Relaxed structures: Fm-3m MnS(100) on P3121 Te(10-10)

3 cells of MnS(100) on 3 of Te(10-10), with [01-1] along [1-21-3]; the film is strained by +3.8% and −3.3% in the plane and +0.1% along its normal. The learned potential PET-MAD placed the film on the substrate, for up to three pairs of terminations. DFT then relaxed up to 6 Å on each side of the interface, with the rest of the substrate held and the rest of the film rigid, and the same atoms of each slab alone.

The interface (42 Mn, 42 S and 54 Te atoms), relaxed in r2SCAN+rVV10:
138
Lattice="4.4666 5.9503 0 -8.9331 5.9503 0 0 0 53.76" pbc="T T F"
Te -6.184 5.838 6.873
Te -1.718 5.838 6.873
Te 2.749 5.838 6.873
Te 1.069 1.902 7.786
Te -3.398 7.852 7.786
Te 1.069 7.852 7.786
Te -1.65 3.876 8.898
Te 2.817 3.876 8.898
Te -1.65 9.826 8.898
Te -8.361 5.936 10.794
Te -3.894 5.936 10.794
Te 0.573 5.936 10.794
Te -1.185 1.983 11.807
Te -5.651 7.934 11.807
Te -1.185 7.934 11.807
Te -3.874 3.967 12.833
Te 0.592 3.967 12.833
Te -3.874 9.917 12.833
Te -6.107 5.95 14.649
Te -1.641 5.95 14.649
Te 2.826 5.95 14.649
Te 1.048 1.983 15.675
Te -3.418 7.934 15.675
Te 1.048 7.934 15.675
Te -1.641 3.967 16.701
Te 2.826 3.967 16.701
Te -1.641 9.917 16.701
Te -8.341 5.95 18.517
Te -3.874 5.95 18.517
Te 0.592 5.95 18.517
Te -1.185 1.983 19.543
Te -5.651 7.934 19.543
Te -1.185 7.934 19.543
Te -3.874 3.967 20.57
Te 0.592 3.967 20.57
Te -3.874 9.917 20.57
Te -6.107 5.95 22.385
Te -1.641 5.95 22.385
Te 2.826 5.95 22.385
Te 1.048 1.983 23.412
Te -3.418 7.934 23.412
Te 1.048 7.934 23.412
Te -1.66 3.994 24.429
Te 2.838 3.989 24.416
Te -1.644 9.936 24.421
Te 0.563 5.973 26.325
Te -8.315 6.081 26.289
Te -3.964 6.015 26.4
Te -1.328 7.894 27.265
Te -1.299 1.984 27.368
Te -5.627 8.08 27.528
Te -3.999 3.901 28.25
Te 0.491 3.989 28.317
Te -3.725 10.09 28.281
S 0.589 1.83 31.183
S 2.816 4.816 31.225
S -5.377 5.824 31.23
S -0.123 6.859 31.19
S -3.13 8.747 31.245
S -2.347 3.855 31.269
Mn 0.243 4.379 31.325
Mn -7.965 5.32 31.332
Mn -1.978 1.37 31.37
Mn -4.955 3.385 31.36
Mn -2.715 6.324 31.417
Mn -5.734 8.299 31.363
Mn 0.586 1.822 33.772
Mn -2.381 3.803 33.816
S 0.223 4.307 33.846
Mn 2.813 4.79 33.786
Mn -5.387 5.785 33.784
Mn -0.149 6.785 33.77
Mn -3.138 8.763 33.807
S -3.51 11.245 33.845
S -2.75 6.292 33.877
S 2.461 7.28 33.859
S -5.74 8.271 33.86
S -0.523 9.266 33.86
Mn -2.004 1.334 36.412
S 0.602 1.83 36.412
Mn -4.981 3.317 36.412
S -2.376 3.813 36.412
Mn 0.23 4.309 36.412
S 2.835 4.805 36.412
Mn -7.959 5.301 36.412
S -5.354 5.797 36.412
Mn -2.748 6.293 36.412
S -0.143 6.788 36.412
Mn -5.726 8.276 36.412
S -3.12 8.772 36.412
Mn 0.592 1.817 38.988
Mn -2.385 3.8 38.988
S 0.22 4.296 38.988
Mn 2.825 4.792 38.988
Mn -5.363 5.784 38.988
S -2.758 6.28 38.988
Mn -0.152 6.776 38.988
S 2.453 7.272 38.988
S -5.735 8.263 38.988
Mn -3.13 8.759 38.988
S -0.524 9.255 38.988
S -3.502 11.238 38.988
S 0.583 1.804 41.564
S -2.395 3.788 41.564
Mn 0.21 4.284 41.564
S 2.816 4.779 41.564
S -5.373 5.771 41.564
Mn -2.767 6.267 41.564
S -0.162 6.763 41.564
Mn 2.444 7.259 41.564
Mn -5.745 8.25 41.564
S -3.139 8.746 41.564
Mn -0.534 9.242 41.564
Mn -3.512 11.226 41.564
S 0.211 4.285 44.136
S -2.766 6.268 44.136
S 2.445 7.26 44.133
S -5.744 8.252 44.136
S -0.533 9.243 44.133
S -3.511 11.227 44.133
Mn 0.582 1.805 44.218
Mn -2.396 3.789 44.218
Mn 2.816 4.781 44.218
Mn -5.373 5.772 44.218
Mn -0.161 6.765 44.218
Mn -3.139 8.748 44.218
Mn 0.214 4.286 46.649
Mn -2.764 6.269 46.649
Mn 2.446 7.261 46.646
Mn -5.742 8.253 46.649
Mn -0.532 9.245 46.646
Mn -3.509 11.228 46.646
S 0.584 1.806 46.836
S -2.394 3.789 46.836
S 2.816 4.779 46.836
S -5.372 5.772 46.836
S -0.162 6.762 46.836
S -3.14 8.746 46.836

The strained slab of Fm-3m MnS(100) alone (42 Mn and 42 S atoms), relaxed in r2SCAN+rVV10:
84
Lattice="4.4666 5.9503 0 -8.9331 5.9503 0 0 0 28.8" pbc="T T F"
S 0.593 1.856 6.583
S -2.384 3.839 6.583
S 2.827 4.831 6.582
S -5.362 5.823 6.583
S -0.151 6.814 6.582
S -3.129 8.798 6.582
Mn -1.978 1.38 6.79
Mn -4.956 3.364 6.79
Mn 0.255 4.355 6.79
Mn -7.934 5.347 6.79
Mn -2.723 6.339 6.79
Mn -5.7 8.322 6.79
Mn 0.579 1.818 9.165
Mn -2.399 3.801 9.165
Mn 2.812 4.793 9.165
Mn -5.377 5.785 9.165
Mn -0.166 6.776 9.165
Mn -3.144 8.76 9.165
S 0.219 4.307 9.263
S -2.759 6.29 9.263
S 2.452 7.282 9.263
S -5.737 8.274 9.263
S -0.526 9.265 9.263
S -3.504 11.249 9.263
Mn -2.005 1.347 11.824
S 0.601 1.843 11.824
Mn -4.983 3.331 11.824
S -2.377 3.826 11.824
Mn 0.228 4.322 11.824
S 2.834 4.818 11.824
Mn -7.96 5.314 11.824
S -5.355 5.81 11.824
Mn -2.749 6.306 11.824
S -0.144 6.802 11.824
Mn -5.727 8.289 11.824
S -3.121 8.785 11.824
Mn 0.591 1.83 14.4
Mn -2.387 3.814 14.4
S 0.219 4.31 14.4
Mn 2.824 4.806 14.4
Mn -5.364 5.797 14.4
S -2.759 6.293 14.4
Mn -0.153 6.789 14.4
S 2.452 7.285 14.4
S -5.737 8.277 14.4
Mn -3.131 8.772 14.4
S -0.526 9.268 14.4
S -3.503 11.252 14.4
S 0.582 1.818 16.976
S -2.396 3.801 16.976
Mn 0.209 4.297 16.976
S 2.815 4.793 16.976
S -5.374 5.784 16.976
Mn -2.768 6.28 16.976
S -0.163 6.776 16.976
Mn 2.442 7.272 16.976
Mn -5.746 8.264 16.976
S -3.141 8.76 16.976
Mn -0.535 9.255 16.976
Mn -3.513 11.239 16.976
S 0.21 4.298 19.548
S -2.768 6.281 19.548
S 2.443 7.273 19.545
S -5.745 8.265 19.548
S -0.534 9.256 19.545
S -3.512 11.24 19.545
Mn 0.581 1.819 19.63
Mn -2.397 3.802 19.63
Mn 2.815 4.795 19.629
Mn -5.375 5.785 19.63
Mn -0.162 6.778 19.629
Mn -3.14 8.762 19.629
Mn 0.213 4.299 22.061
Mn -2.765 6.283 22.061
Mn 2.445 7.275 22.058
Mn -5.743 8.266 22.061
Mn -0.533 9.258 22.058
Mn -3.51 11.241 22.058
S 0.582 1.819 22.248
S -2.395 3.802 22.248
S 2.814 4.792 22.248
S -5.373 5.786 22.248
S -0.163 6.776 22.248
S -3.141 8.759 22.248
